Relaxed point defects in RaSnO3 (P63/mmc)

Each is one defect in a periodic cell, named by the atoms that it adds and removes. Nearby atoms may have rearranged, and its site needn't be the most stable one. Unless it was free, the lattice is the bulk crystal's, which may come from another functional.

One O vacancy (O71Ra24Sn24, charge +2), relaxed in r2SCAN+rVV10:
119
Lattice="8.906 5.1419 0 0 10.2838 0 0 0 19.5099" pbc="T T T"
O 1.474 2.56 0.007
O 1.483 7.715 0.015
O 4.435 7.705 0.009
O 7.429 7.7 0.001
O 8.905 10.245 0.011
O 4.469 12.844 0.005
O 7.421 12.861 0.021
O 5.963 5.11 0.059
O 2.94 10.252 0.058
Sn 0 6.827 1.12
Sn 5.933 6.857 1.137
Sn 2.974 11.999 1.137
O 1.473 0.949 2.444
O 2.989 3.399 2.367
O 1.455 5.997 2.374
O 4.48 6.021 2.397
O 7.434 6.089 2.441
O 0.003 8.461 2.43
O 5.923 8.54 2.368
Ra 8.905 8.62 2.438
O 7.45 11.141 2.375
O 4.426 11.16 2.394
Ra 5.902 3.409 2.533
Ra 3.004 8.552 2.533
Sn 0.002 10.203 3.341
Sn 2.955 5.128 3.459
Sn 5.95 10.27 3.459
O 1.6 4.301 4.877
O 4.325 4.375 4.877
O 7.599 4.696 4.876
Ra 0.002 6.747 4.877
O 2.917 6.701 4.877
Ra 5.814 6.885 4.877
O 7.305 9.448 4.878
O 4.582 9.512 4.877
O 1.307 9.835 4.877
O 5.986 11.844 4.877
Ra 3.093 12.027 4.877
Sn 2.955 5.128 6.295
Sn 5.949 10.27 6.295
Sn 0.001 10.203 6.412
Ra 5.902 3.41 7.22
Ra 3.004 8.552 7.22
O 1.472 0.951 7.309
O 7.433 6.09 7.311
O 0.004 8.462 7.324
Ra 8.904 8.62 7.316
O 2.989 3.4 7.388
O 1.454 5.997 7.379
O 4.478 6.023 7.357
O 5.923 8.541 7.386
O 7.448 11.142 7.379
O 4.424 11.16 7.359
Sn 0 6.827 8.634
Sn 5.932 6.857 8.616
Sn 2.974 11.999 8.617
O 1.475 2.56 9.748
O 5.963 5.11 9.693
O 1.483 7.713 9.738
O 4.437 7.705 9.746
O 8.904 10.244 9.741
O 2.939 10.251 9.693
O 4.47 12.843 9.749
O 7.422 12.861 9.734
Ra 0 -0.001 9.811
Ra 2.977 5.137 9.775
O 7.43 7.699 9.751
Ra 5.929 10.279 9.775
Sn 0 3.417 10.938
Sn 2.963 8.564 10.915
Sn 5.943 13.707 10.915
O 0.002 1.73 12.136
O 1.465 4.268 12.137
O 4.482 4.285 12.119
O 7.404 4.28 12.122
O 2.964 6.883 12.137
O 1.503 9.42 12.121
O 4.424 9.429 12.119
O 7.441 9.408 12.136
O 5.946 12.025 12.136
Ra 0.001 6.85 12.394
Ra 5.935 6.857 12.39
Ra 2.974 11.999 12.391
Sn 2.973 5.141 13.221
Sn 0.001 10.278 13.225
Sn 5.935 10.283 13.221
Ra 0.002 3.425 14.631
O 2.978 3.573 14.631
O 1.615 5.919 14.632
O 4.328 5.924 14.631
O 7.551 5.918 14.632
Ra 2.972 8.568 14.632
O 0.001 8.71 14.631
O 5.929 8.715 14.631
O 1.358 11.06 14.631
O 4.581 11.067 14.632
O 7.294 11.061 14.631
Ra 5.939 13.71 14.631
Sn 2.973 5.141 16.042
Sn 0.001 10.278 16.038
Sn 5.935 10.283 16.042
Ra 0.001 6.849 16.869
Ra 5.935 6.856 16.873
Ra 2.974 11.998 16.873
O 0.003 1.729 17.127
O 1.466 4.266 17.126
O 4.483 4.285 17.144
O 7.404 4.278 17.141
O 2.964 6.882 17.127
O 1.504 9.419 17.141
O 4.425 9.427 17.143
O 7.442 9.408 17.126
O 5.946 12.024 17.127
Sn 0.001 3.417 18.325
Sn 2.963 8.564 18.348
Sn 5.943 13.706 18.348
Ra 0 -0.001 19.452
Ra 2.976 5.136 19.489
Ra 5.93 10.278 19.489

One O vacancy (O71Ra24Sn24), relaxed in r2SCAN+rVV10:
119
Lattice="8.906 5.1419 0 0 10.2838 0 0 0 19.5099" pbc="T T T"
O 5.917 5.138 0.005
Ra 8.845 5.141 0.001
O 7.422 7.713 0
Ra 5.998 10.285 0
O 7.421 12.856 0
O 4.462 7.742 0.056
O 1.469 7.761 0.058
Sn 2.968 11.941 1.11
Sn 5.94 6.845 1.166
Sn 8.902 11.987 1.168
O 2.97 3.343 2.356
O 1.468 5.971 2.383
O 4.471 5.973 2.386
O 7.391 5.98 2.383
O 5.963 8.506 2.415
O 1.486 11.071 2.355
O 4.454 11.074 2.357
O 7.454 11.119 2.383
O 8.879 13.647 2.419
Ra 0.005 3.398 2.599
Ra 5.932 13.682 2.599
Ra 2.968 8.515 2.674
Sn 2.969 5.095 3.46
Sn 5.95 10.253 3.476
Sn 8.893 15.395 3.477
O 0.004 1.549 4.876
O 1.615 4.326 4.876
O 4.321 4.326 4.877
O 2.968 6.678 4.875
Ra -0.001 6.833 4.885
Ra 5.936 6.832 4.885
O 1.353 9.479 4.895
O 4.583 9.478 4.894
O 7.3 9.485 4.893
O 5.935 11.832 4.876
Ra 2.968 11.97 4.872
O 7.542 14.628 4.895
Sn 2.968 5.126 6.289
Sn 0 10.273 6.298
Sn 5.937 10.272 6.298
Ra 0 3.417 7.149
Ra 5.936 13.701 7.15
Ra 2.968 8.557 7.156
O 2.968 3.39 7.372
O 1.459 6 7.373
O 4.477 6 7.372
O 7.399 6.008 7.378
O -0.001 8.534 7.381
O 5.938 8.534 7.38
O 1.508 11.149 7.375
O 4.428 11.149 7.375
O 7.444 11.149 7.377
Sn 0 6.851 8.607
Sn 5.937 6.852 8.606
Sn 2.968 11.994 8.605
Ra -0.001 0 9.755
O 1.486 2.572 9.755
O 4.451 2.572 9.755
Ra 2.968 5.141 9.755
O 5.938 5.141 9.754
O 1.486 7.711 9.754
O 4.451 7.711 9.754
O 7.421 7.712 9.755
O 2.968 10.283 9.754
Ra 5.937 10.283 9.754
O 8.905 10.283 9.754
O 7.421 12.854 9.755
Sn 0 3.432 10.903
Sn 5.936 3.431 10.902
Sn 2.968 8.573 10.904
O 1.459 4.284 12.136
O 4.478 4.283 12.135
O 7.399 4.276 12.132
O 2.968 6.894 12.137
O 8.905 6.891 12.129
O 1.509 9.418 12.134
O 4.428 9.419 12.134
O 7.443 9.417 12.131
O 5.937 12.033 12.129
Ra 2.969 1.728 12.352
Ra 0 6.866 12.359
Ra 5.937 6.866 12.359
Sn 0 0.011 13.212
Sn 2.968 5.157 13.219
Sn 5.937 10.295 13.212
O 1.354 0.805 14.615
Ra 0.001 3.451 14.623
Ra 5.937 3.45 14.622
O 2.968 3.605 14.633
O 7.543 5.94 14.617
O 1.615 5.957 14.631
O 4.322 5.957 14.632
Ra 2.968 8.596 14.638
O 0.002 8.735 14.633
O 5.932 8.734 14.634
O 4.583 11.088 14.614
O 7.3 11.081 14.615
Sn 2.968 5.189 16.049
Sn 8.894 5.172 16.033
Sn 5.949 10.313 16.033
Ra 2.969 1.769 16.835
Ra 0.007 6.884 16.91
Ra 5.93 6.885 16.91
O 1.465 4.31 17.121
O 4.469 4.311 17.124
O 7.39 4.306 17.126
O 8.881 6.919 17.096
O 7.452 9.444 17.125
O 5.965 12.061 17.091
O 2.967 6.94 17.153
O 1.484 9.495 17.154
O 4.45 9.498 17.157
Sn 5.94 3.44 18.341
Sn 8.903 8.582 18.342
Sn 2.97 8.624 18.398
O 1.474 2.546 19.456
O 0.019 5.149 19.501
Ra 2.968 5.142 19.508
O 4.468 12.809 19.452

One O vacancy (O71Ra24Sn24, charge +1, atomic moments summing to 0.7 μB), loosely relaxed in r2SCAN+rVV10:
119
Lattice="8.906 5.1419 0 0 10.2838 0 0 0 19.5099" pbc="T T T"
O 1.478 2.561 0.001
O -0.001 5.108 0.023
O 7.427 7.702 -0.002
O 2.952 10.252 0.05
O 7.42 12.846 -0.002
O 5.952 5.11 0.05
Sn 0.001 6.848 1.128
Sn 5.931 6.856 1.141
Sn 2.976 11.997 1.141
O 1.504 0.933 2.431
O 2.984 3.41 2.361
O 1.452 6.012 2.38
O 4.471 6.029 2.398
O 7.403 6.072 2.428
O 0.003 8.526 2.379
O 5.927 8.552 2.362
O 4.436 11.169 2.395
O 7.453 11.156 2.381
Ra 0 3.468 2.471
Ra 5.927 3.426 2.557
Ra 2.98 8.568 2.557
Sn 0.001 10.241 3.41
Sn 2.956 5.13 3.459
Sn 5.951 10.273 3.459
O 1.6 4.311 4.877
O 4.323 4.367 4.877
O 7.553 4.452 4.877
O 2.939 6.695 4.877
Ra 0.001 6.816 4.877
Ra 5.853 6.872 4.877
O 4.584 9.507 4.877
O 7.306 9.458 4.877
O 1.352 9.593 4.877
O 5.964 11.84 4.877
Ra 3.052 12.017 4.877
Sn 2.955 5.13 6.295
Sn 0 10.241 6.343
Sn 5.951 10.273 6.294
Ra 5.927 3.425 7.196
Ra 2.979 8.567 7.196
O 1.503 0.933 7.322
Ra 0 3.467 7.283
O 7.402 6.072 7.325
O 2.984 3.41 7.393
O 1.451 6.012 7.373
O 4.471 6.029 7.356
O 0.002 8.526 7.374
O 5.926 8.552 7.392
O 4.435 11.169 7.358
O 7.453 11.156 7.372
Sn 0 6.848 8.626
Sn 5.931 6.856 8.612
Sn 2.975 11.997 8.613
O -0.001 5.108 9.731
O 5.953 5.11 9.703
O 2.952 10.252 9.703
Ra 0 0.001 9.778
O 1.478 2.561 9.753
Ra 2.979 5.143 9.772
O 1.486 7.701 9.758
O 4.449 7.698 9.762
O 7.428 7.702 9.755
Ra 5.927 10.285 9.772
O 4.457 12.839 9.763
O 7.421 12.845 9.756
Sn 0 3.421 10.927
Sn 5.939 3.428 10.911
Sn 2.967 8.57 10.911
O 0.001 1.743 12.144
O 1.464 4.28 12.132
O 4.479 4.291 12.123
O 7.401 4.286 12.123
O 2.966 6.894 12.145
O 1.506 9.427 12.123
O 4.428 9.434 12.123
O 7.443 9.421 12.131
O 5.943 12.036 12.144
Ra 2.972 1.721 12.378
Ra 0.001 6.859 12.38
Ra 5.937 6.862 12.378
Sn 0.001 0.002 13.222
Sn 2.971 5.148 13.222
Sn 5.936 10.29 13.222
Ra 0.002 3.434 14.631
Ra 5.937 3.433 14.631
O 2.974 3.579 14.632
O 1.613 5.926 14.632
O 4.328 5.93 14.632
O 7.55 5.924 14.632
Ra 2.972 8.575 14.631
O 0 8.717 14.632
O 5.933 8.721 14.632
O 1.359 11.066 14.632
O 4.58 11.072 14.632
O 7.295 11.068 14.632
Sn 0.001 0.002 16.041
Sn 2.971 5.148 16.042
Sn 5.936 10.29 16.042
Ra 2.972 1.72 16.885
Ra 0.001 6.858 16.883
Ra 5.937 6.862 16.885
O 0.001 1.743 17.119
O 1.464 4.28 17.132
O 4.479 4.291 17.14
O 7.401 4.286 17.14
O 2.966 6.894 17.118
O 1.506 9.427 17.14
O 4.428 9.434 17.14
O 7.443 9.421 17.132
O 5.943 12.036 17.119
Sn 0 3.421 18.336
Sn 5.939 3.428 18.352
Sn 2.968 8.57 18.352
Ra 0 0.001 19.485
Ra 2.979 5.143 19.491
O 1.486 7.701 19.505
O 4.449 7.698 19.502
Ra 5.927 10.285 19.491
O 4.457 12.839 19.5

One O vacancy (O71Ra24Sn24, charge +2), relaxed in HSE06:
119
Lattice="8.906 5.1419 0 0 10.2838 0 0 0 19.5099" pbc="T T T"
O 1.476 2.562 0.004
O -0.001 5.106 0.009
O 1.483 7.715 0.014
O 4.439 7.706 0.008
O 7.428 7.702 0
O 4.467 12.846 0.005
O 7.422 12.861 0.018
O 5.962 5.113 0.055
O 2.942 10.255 0.055
Sn 0 6.83 1.118
Sn 5.936 6.856 1.139
Sn 2.971 11.998 1.138
O 1.466 0.948 2.442
O 2.989 3.402 2.36
Ra 0 3.472 2.415
O 1.456 5.989 2.366
O 4.477 6.02 2.394
O 7.441 6.088 2.439
O 0.002 8.462 2.433
O 5.922 8.542 2.36
O 7.449 11.133 2.367
O 4.428 11.159 2.391
Ra 5.897 3.409 2.519
Ra 3.009 8.551 2.52
Sn 0.001 10.199 3.337
Sn 2.954 5.125 3.458
Sn 5.952 10.267 3.458
O 1.61 4.304 4.876
O 4.313 4.378 4.877
O 7.608 4.733 4.877
Ra 0 6.718 4.877
O 2.914 6.687 4.876
Ra 5.81 6.884 4.877
O 7.295 9.45 4.877
O 4.592 9.518 4.876
O 1.297 9.872 4.877
O 5.987 11.83 4.876
Ra 3.096 12.027 4.877
Sn 2.954 5.125 6.295
Sn 5.952 10.267 6.295
Sn 0 10.2 6.416
Ra 5.897 3.409 7.234
Ra 3.009 8.551 7.233
O 1.466 0.949 7.311
Ra -0.001 3.472 7.337
O 7.44 6.088 7.314
O 0.002 8.463 7.32
O 2.989 3.402 7.394
O 1.455 5.99 7.386
O 4.477 6.02 7.359
O 5.922 8.543 7.393
O 7.448 11.134 7.386
O 4.427 11.159 7.361
Sn 2.971 1.714 8.615
Sn 0 6.83 8.635
Sn 5.935 6.856 8.615
O 5.961 5.113 9.697
O 1.484 7.714 9.739
O 4.439 7.706 9.747
O 8.905 10.247 9.743
O 2.942 10.254 9.697
O 4.467 12.845 9.748
O 7.423 12.861 9.736
Ra 0 0.003 9.82
O 1.477 2.562 9.75
Ra 2.98 5.14 9.778
O 7.429 7.702 9.753
Ra 5.927 10.281 9.778
Sn 0 3.418 10.937
Sn 2.964 8.565 10.915
Sn 5.943 13.706 10.915
O 0.002 1.73 12.137
O 1.467 4.269 12.136
O 4.48 4.285 12.116
O 7.405 4.28 12.121
O 2.965 6.881 12.135
O 1.502 9.42 12.12
O 4.427 9.428 12.118
O 7.44 9.41 12.135
O 5.945 12.023 12.135
Ra 0.001 6.848 12.399
Ra 5.935 6.858 12.394
Ra 2.974 11.999 12.394
Sn 2.973 5.141 13.221
Sn 0.001 10.278 13.226
Sn 5.935 10.283 13.221
Ra 0.002 3.427 14.632
O 2.979 3.584 14.632
O 1.625 5.914 14.632
O 4.32 5.919 14.632
O 7.559 5.913 14.632
Ra 2.972 8.567 14.632
O 0.001 8.719 14.631
O 5.928 8.726 14.631
O 1.35 11.055 14.632
O 4.589 11.061 14.632
O 7.285 11.056 14.632
Ra 5.938 13.709 14.632
Sn 2.973 5.141 16.042
Sn 0.001 10.278 16.037
Sn 5.935 10.283 16.042
Ra 0.002 6.848 16.864
Ra 5.935 6.857 16.869
Ra 2.974 11.999 16.869
O 0.002 1.729 17.127
O 1.468 4.268 17.128
O 4.481 4.285 17.147
O 7.406 4.279 17.142
O 2.965 6.881 17.129
O 1.502 9.42 17.142
O 4.428 9.427 17.146
O 7.44 9.409 17.128
O 5.945 12.023 17.129
Sn 0 3.418 18.326
Sn 2.964 8.564 18.348
Sn 5.943 13.706 18.348
Ra 0 0.003 19.443
Ra 2.98 5.139 19.485
Ra 5.927 10.281 19.486

One O vacancy (O71Ra24Sn24), relaxed in HSE06:
119
Lattice="8.906 5.1419 0 0 10.2838 0 0 0 19.5099" pbc="T T T"
Ra 0 0.007 0.013
O 0 5.128 0.025
Ra 2.973 5.147 -0.001
O 5.94 5.122 0.023
O 2.966 10.263 0.022
Ra 5.934 10.288 -0.001
Sn 5.928 6.857 1.148
Sn 2.979 11.998 1.148
Sn 0.001 6.869 1.152
O 1.525 0.92 2.404
O 2.981 3.42 2.353
O 1.452 6.015 2.384
O 4.461 6.026 2.393
O 7.38 6.057 2.401
O 0.002 8.582 2.363
O 5.929 8.561 2.356
O 4.446 11.168 2.39
O 7.453 11.159 2.386
Ra 0 3.449 2.5
Ra 5.945 3.433 2.603
Ra 2.962 8.575 2.605
Sn 0 0.005 3.502
Sn 2.957 5.127 3.463
Sn 5.95 10.271 3.464
O 1.615 4.305 4.876
O 4.308 4.348 4.877
O 2.959 6.668 4.877
Ra 0.001 6.844 4.877
Ra 5.883 6.843 4.876
O 1.39 9.424 4.877
O 4.598 9.49 4.876
O 7.291 9.453 4.877
O 5.945 11.816 4.877
Ra 3.023 11.988 4.876
O 7.513 14.569 4.877
Sn 0 0.004 6.252
Sn 2.956 5.127 6.29
Sn 5.95 10.271 6.29
Ra 5.945 3.432 7.15
Ra 2.961 8.574 7.148
O 1.525 0.92 7.348
Ra -0.001 3.449 7.253
O 2.98 3.42 7.4
O 1.452 6.015 7.369
O 4.461 6.026 7.36
O 7.38 6.058 7.351
O 0.001 8.582 7.391
O 5.929 8.561 7.398
O 4.446 11.168 7.362
O 7.453 11.159 7.368
Sn 0 6.868 8.602
Sn 5.928 6.856 8.605
Sn 2.978 11.998 8.605
Ra 0 0.007 9.74
O 0 5.127 9.728
O 5.94 5.121 9.73
O 2.966 10.263 9.73
O 1.479 2.57 9.759
Ra 2.972 5.147 9.754
O 1.485 7.704 9.759
O 4.458 7.698 9.773
O 7.428 7.711 9.758
Ra 5.934 10.289 9.754
O 4.449 12.839 9.774
O 7.422 12.846 9.759
Sn 0 3.433 10.916
Sn 5.939 3.43 10.906
Sn 2.968 8.572 10.906
O 0 1.75 12.145
O 1.464 4.286 12.132
O 4.475 4.287 12.128
O 7.403 4.286 12.126
O 2.966 6.894 12.144
O 1.504 9.427 12.124
O 4.431 9.429 12.129
O 7.443 9.427 12.131
O 5.942 12.035 12.144
Ra 2.97 1.72 12.362
Ra 0.001 6.864 12.363
Ra 5.937 6.862 12.362
Sn 0.001 0.005 13.219
Sn 2.97 5.15 13.22
Sn 5.937 10.292 13.22
O 1.349 0.78 14.632
Ra 0.002 3.435 14.632
Ra 5.94 3.435 14.632
O 2.971 3.592 14.632
O 1.623 5.924 14.632
O 4.319 5.926 14.632
O 7.559 5.922 14.632
Ra 2.969 8.577 14.632
O 0.001 8.732 14.632
O 5.936 8.734 14.632
O 4.59 11.068 14.632
O 7.286 11.066 14.632
Sn 0.001 0.006 16.044
Sn 2.971 5.15 16.044
Sn 5.937 10.292 16.044
Ra 2.971 1.72 16.901
Ra 0.001 6.864 16.901
Ra 5.938 6.862 16.902
O 0.001 1.75 17.118
O 1.464 4.286 17.131
O 4.476 4.286 17.135
O 7.403 4.285 17.138
O 2.967 6.894 17.119
O 1.504 9.427 17.139
O 4.432 9.429 17.134
O 7.443 9.427 17.132
O 5.942 12.035 17.12
Sn 0 3.433 18.347
Sn 5.939 3.43 18.357
Sn 2.968 8.572 18.357
O 1.479 2.571 19.505
O 1.485 7.704 19.505
O 4.458 7.698 19.49
O 7.428 7.711 19.506
O 4.449 12.84 19.489
O 7.422 12.847 19.505

One O vacancy (O71Ra24Sn24, charge +1, atomic moments summing to 0.6 μB), relaxed in HSE06:
119
Lattice="8.906 5.1419 0 0 10.2838 0 0 0 19.5099" pbc="T T T"
O 1.476 2.564 0.004
O -0.001 5.114 0.025
O 5.952 5.114 0.047
O 1.485 7.706 0.002
O 7.43 7.704 0.002
O 2.953 10.256 0.047
O 7.422 12.85 0.004
Sn 0 6.85 1.135
Sn 5.933 6.858 1.146
Sn 2.974 12 1.146
O 1.5 0.93 2.432
O 2.983 3.413 2.361
O 1.453 6.01 2.38
O 4.471 6.026 2.397
O 7.406 6.069 2.429
O 0.002 8.534 2.382
O 5.927 8.554 2.362
O 4.436 11.166 2.394
O 7.452 11.154 2.382
Ra 0 3.461 2.473
Ra 5.918 3.423 2.562
Ra 2.988 8.564 2.562
Sn 0 10.244 3.417
Sn 2.956 5.131 3.462
Sn 5.95 10.274 3.462
O 1.612 4.314 4.876
O 4.31 4.365 4.877
O 7.561 4.473 4.877
O 2.937 6.686 4.877
Ra 0 6.798 4.877
Ra 5.857 6.86 4.877
O 4.597 9.505 4.877
O 7.294 9.461 4.877
O 1.343 9.613 4.877
O 5.964 11.83 4.877
Ra 3.048 12.005 4.877
Sn 2.956 5.131 6.292
Sn 0 10.243 6.336
Sn 5.95 10.274 6.291
Ra 5.918 3.423 7.191
Ra 2.988 8.564 7.191
O 1.5 0.93 7.321
Ra 0 3.46 7.28
O 7.406 6.07 7.324
O 2.983 3.413 7.392
O 1.453 6.01 7.373
O 4.471 6.026 7.357
O 0.001 8.534 7.372
O 5.927 8.554 7.392
O 4.436 11.166 7.359
O 7.451 11.154 7.372
Sn 0 6.85 8.618
Sn 5.933 6.858 8.607
Sn 2.974 12 8.608
O 1.476 2.564 9.75
O 0 5.114 9.728
O 5.952 5.114 9.706
O 2.953 10.256 9.707
O 7.422 12.85 9.75
Ra 0 0.005 9.779
Ra 2.975 5.143 9.764
O 1.485 7.706 9.751
O 4.448 7.701 9.757
O 7.43 7.704 9.752
Ra 5.931 10.285 9.764
O 4.458 12.842 9.759
Sn 0 3.427 10.923
Sn 2.966 8.569 10.91
Sn 5.94 13.711 10.91
O 0.001 1.743 12.139
O 1.466 4.28 12.13
O 4.478 4.289 12.119
O 7.405 4.286 12.12
O 2.966 6.89 12.14
O 1.503 9.427 12.119
O 4.43 9.432 12.119
O 7.441 9.421 12.129
O 5.942 12.031 12.14
Ra 2.973 1.72 12.377
Ra 0.001 6.858 12.38
Ra 5.936 6.862 12.377
Sn 0.001 0.002 13.222
Sn 2.972 5.147 13.219
Sn 5.936 10.289 13.219
Ra 0.002 3.432 14.632
Ra 5.94 3.432 14.632
O 2.975 3.589 14.632
O 1.624 5.919 14.632
O 4.319 5.923 14.632
O 7.56 5.92 14.632
Ra 2.97 8.574 14.632
O 0.001 8.728 14.632
O 5.932 8.731 14.632
O 1.349 11.061 14.632
O 4.59 11.065 14.632
O 7.285 11.061 14.632
Sn 0.001 0.002 16.042
Sn 2.972 5.147 16.044
Sn 5.936 10.289 16.044
Ra 2.973 1.72 16.886
Ra 0.001 6.858 16.883
Ra 5.936 6.861 16.886
O 0.001 1.743 17.124
O 1.467 4.28 17.134
O 4.478 4.289 17.144
O 7.405 4.286 17.143
O 2.967 6.89 17.123
O 1.503 9.427 17.144
O 4.43 9.431 17.144
O 7.441 9.421 17.134
O 5.943 12.031 17.123
Sn 0 3.427 18.34
Sn 2.966 8.569 18.354
Sn 5.94 13.711 18.354
Ra 0 0.005 19.485
Ra 2.975 5.143 19.5
O 4.448 7.702 19.507
Ra 5.931 10.285 19.5
O 4.458 12.842 19.505
